Relaxed crystal structures

Li4Mn3Cr(PO4)4 (Pm), relaxed in HSE06:
{"group": "Pm", "cell": {"a": 4.731, "b": 6.156, "c": 10.355, "beta": 90.96}, "sites": [["Li", "2c", 0, 0.2461, 0], ["Li", "2c", 0.4815, 0.2458, 0.4955], ["Mn", "1a", 0.0202, 0, 0.7161], ["Mn", "1a", 0.4598, 0, 0.2145], ["Mn", "1b", 0.5178, 0.5, 0.7786], ["Cr", "1b", 0.934, 0.5, 0.2827], ["P", "1a", 0.5864, 0, 0.9052], ["P", "1a", 0.8995, 0, 0.4059], ["P", "1b", 0.0709, 0.5, 0.5869], ["P", "1b", 0.3991, 0.5, 0.0941], ["O", "1a", 0.2211, 0, 0.4047], ["O", "1a", 0.2643, 0, 0.901], ["O", "1a", 0.7112, 0, 0.0433], ["O", "1a", 0.7763, 0, 0.5426], ["O", "1b", 0.1793, 0.5, 0.447], ["O", "1b", 0.2872, 0.5, 0.9535], ["O", "1b", 0.7226, 0.5, 0.1048], ["O", "1b", 0.7499, 0.5, 0.5927], ["O", "2c", 0.2084, 0.3011, 0.6553], ["O", "2c", 0.2688, 0.2979, 0.1588], ["O", "2c", 0.7149, 0.1998, 0.8358], ["O", "2c", 0.767, 0.1978, 0.335]]}

Li4Mn(PO4)P (P-421m), relaxed in HSE06:
{"group": "P-42_1m", "cell": {"a": 4.246, "c": 14.484}, "sites": [["Mn", "2a", 0, 0, 0], ["P", "2c", 0, 0.5, 0.0953], ["Li", "4d", 0, 0, 0.2078], ["O", "4e", 0.7064, 0.2064, 0.2924], ["Li", "2c", 0, 0.5, 0.3536], ["P", "2c", 0, 0.5, 0.6443], ["O", "4e", 0.2083, 0.7083, 0.5822], ["Li", "2b", 0, 0, 0.5]]}

Li5Mn2P3O6 (P2), relaxed in HSE06:
{"group": "P2", "cell": {"a": 4.281, "b": 21.903, "c": 4.282, "beta": 89.75}, "sites": [["P", "1d", 0.5, 0, 0.5], ["Mn", "1c", 0.5, 0.0638, 0], ["Mn", "1b", 0, 0.0636, 0.5], ["Mn", "1c", 0.5, 0.9253, 0], ["Mn", "1b", 0, 0.9239, 0.5], ["P", "1a", 0, 0.1238, 0], ["P", "1a", 0, 0.8729, 0], ["Li", "1c", 0.5, 0.2046, 0], ["Li", "1b", 0, 0.2046, 0.5], ["O", "2e", 0.2953, 0.2555, 0.2954], ["Li", "1a", 0, 0.3015, 0], ["P", "1d", 0.5, 0.2981, 0.5], ["O", "2e", 0.2919, 0.338, 0.7081], ["Li", "1c", 0.5, 0.3961, 0], ["Li", "1b", 0, 0.3961, 0.5], ["O", "2e", 0.2058, 0.4456, 0.2062], ["P", "1a", 0, 0.4877, 0], ["Li", "1d", 0.5, 0.492, 0.5], ["O", "2e", 0.2083, 0.5277, 0.7926], ["Li", "1c", 0.5, 0.5863, 0], ["Li", "1b", 0, 0.5852, 0.5], ["O", "2e", 0.2904, 0.6352, 0.2983], ["Li", "1a", 0, 0.68, 0], ["P", "1d", 0.5, 0.6776, 0.5], ["O", "2e", 0.3008, 0.7175, 0.7161], ["Li", "1c", 0.5, 0.765, 0]]}

LiMnP (P4/nmm), relaxed in HSE06:
{"group": "P4/nmm", "origin": 1, "cell": {"a": 4.143, "c": 5.943}, "sites": [["Mn", "2a", 0, 0, 0], ["Li", "2b", 0, 0, 0.5], ["P", "2c", 0, 0.5, 0.2382]]}

Li8MnCr(PO4)2P2 (P-4), relaxed in HSE06:
{"group": "P-4", "cell": {"a": 4.269, "c": 14.268}, "sites": [["Mn", "1a", 0, 0, 0], ["Cr", "1c", 0.5, 0.5, 0], ["P", "2g", 0, 0.5, 0.0904], ["Li", "2e", 0, 0, 0.205], ["Li", "2f", 0.5, 0.5, 0.2046], ["O", "4h", 0.7059, 0.2061, 0.2904], ["Li", "2g", 0, 0.5, 0.3524], ["P", "2g", 0, 0.5, 0.6458], ["O", "4h", 0.2077, 0.7077, 0.5829], ["Li", "1b", 0, 0, 0.5], ["Li", "1d", 0.5, 0.5, 0.5]]}

Li13Mn4(PO4)3P4 (I-42m), relaxed in HSE06:
{"group": "I-42m", "cell": {"a": 4.233, "c": 49.205}, "sites": [["P", "2a", 0, 0, 0], ["Li", "2b", 0, 0, 0.5], ["O", "8i", 0.2085, 0.2085, 0.0184], ["Li", "8h", 0, 0.5, 0.0426], ["O", "8i", 0.2913, 0.2913, 0.9331], ["P", "4e", 0, 0, 0.5852], ["Li", "4e", 0, 0, 0.0859], ["O", "8i", 0.2932, 0.2932, 0.1039], ["Li", "8h", 0, 0.5, 0.1289], ["P", "4e", 0, 0, 0.162], ["Mn", "8h", 0, 0.5, 0.1901], ["P", "4e", 0, 0, 0.7184], ["Li", "4d", 0, 0.5, 0.25]]}

Li13Mn4(PO4)3P4 (I-42m), relaxed in HSE06:
{"group": "I-42m", "cell": {"a": 4.214, "c": 49.801}, "sites": [["P", "2a", 0, 0, 0], ["Li", "2b", 0, 0, 0.5], ["O", "8i", 0.209, 0.209, 0.0182], ["Li", "8h", 0, 0.5, 0.0423], ["O", "8i", 0.2907, 0.2907, 0.9335], ["P", "4e", 0, 0, 0.5846], ["Li", "4e", 0, 0, 0.0852], ["O", "8i", 0.2925, 0.2925, 0.1031], ["Li", "8h", 0, 0.5, 0.128], ["P", "4e", 0, 0, 0.1606], ["Mn", "8h", 0, 0.5, 0.1884], ["P", "4e", 0, 0, 0.7161], ["Li", "4e", 0, 0, 0.234]]}

Li15Mn4O(PO4)3P4 (P-42m), relaxed in HSE06:
{"group": "P-42m", "cell": {"a": 4.184, "c": 26.521}, "sites": [["P", "1a", 0, 0, 0], ["Li", "1d", 0.5, 0.5, 0], ["O", "4n", 0.2099, 0.2099, 0.0344], ["Li", "4m", 0, 0.5, 0.08], ["O", "4n", 0.2898, 0.2898, 0.8743], ["P", "2h", 0.5, 0.5, 0.1599], ["Li", "2g", 0, 0, 0.161], ["O", "4n", 0.2917, 0.2917, 0.1947], ["Li", "4m", 0, 0.5, 0.2417], ["P", "2g", 0, 0, 0.303], ["Mn", "4m", 0, 0.5, 0.3554], ["P", "2h", 0.5, 0.5, 0.4091], ["Li", "2g", 0, 0, 0.4335], ["O", "1c", 0, 0, 0.5], ["Li", "2f", 0.5, 0, 0.5]]}

Li15Mn4O(PO4)3P4 (P-42m), relaxed in HSE06:
{"group": "P-42m", "cell": {"a": 4.161, "c": 27.212}, "sites": [["P", "1a", 0, 0, 0], ["Li", "1d", 0.5, 0.5, 0], ["O", "4n", 0.2106, 0.2106, 0.0336], ["Li", "4m", 0, 0.5, 0.0783], ["O", "4n", 0.2891, 0.2891, 0.8769], ["P", "2h", 0.5, 0.5, 0.1566], ["Li", "2g", 0, 0, 0.1576], ["O", "4n", 0.291, 0.291, 0.1906], ["Li", "4m", 0, 0.5, 0.2365], ["P", "2g", 0, 0, 0.2964], ["Mn", "4m", 0, 0.5, 0.3481], ["P", "2h", 0.5, 0.5, 0.3999], ["Li", "4m", 0, 0.5, 0.4566], ["O", "1c", 0, 0, 0.5]]}

Li15Mn4O(PO4)3P4 (P2), relaxed in HSE06:
{"group": "P2", "cell": {"a": 4.231, "b": 4.221, "c": 26.976, "beta": 88.12}, "sites": [["P", "1a", 0, 0, 0], ["Li", "1c", 0.5, 0.5, 0], ["O", "2e", 0.2015, 0.2088, 0.0336], ["O", "2e", 0.7844, 0.7912, 0.0336], ["Li", "2e", 0.9836, 0.5, 0.078], ["Li", "2e", 0.4836, 0, 0.078], ["O", "2e", 0.2654, 0.709, 0.1224], ["O", "2e", 0.6831, 0.291, 0.1224], ["P", "2e", 0.4672, 0.5, 0.1559], ["Li", "2e", 0.967, 0, 0.157], ["O", "2e", 0.2531, 0.2929, 0.19], ["O", "2e", 0.6671, 0.7072, 0.19], ["Li", "2e", 0.9506, 0.5002, 0.2357], ["Li", "2e", 0.4506, 0, 0.2357], ["P", "2e", 0.9381, 0.0002, 0.2961], ["Mn", "2e", 0.9258, 0.501, 0.3477], ["Mn", "2e", 0.428, -0.0012, 0.3475], ["P", "2e", 0.414, 0.498, 0.3993], ["Li", "2e", 0.2995, 0.9794, 0.4558], ["Li", "2e", 0.8796, 0.3923, 0.4559], ["O", "1b", 0, 0.0938, 0.5]]}
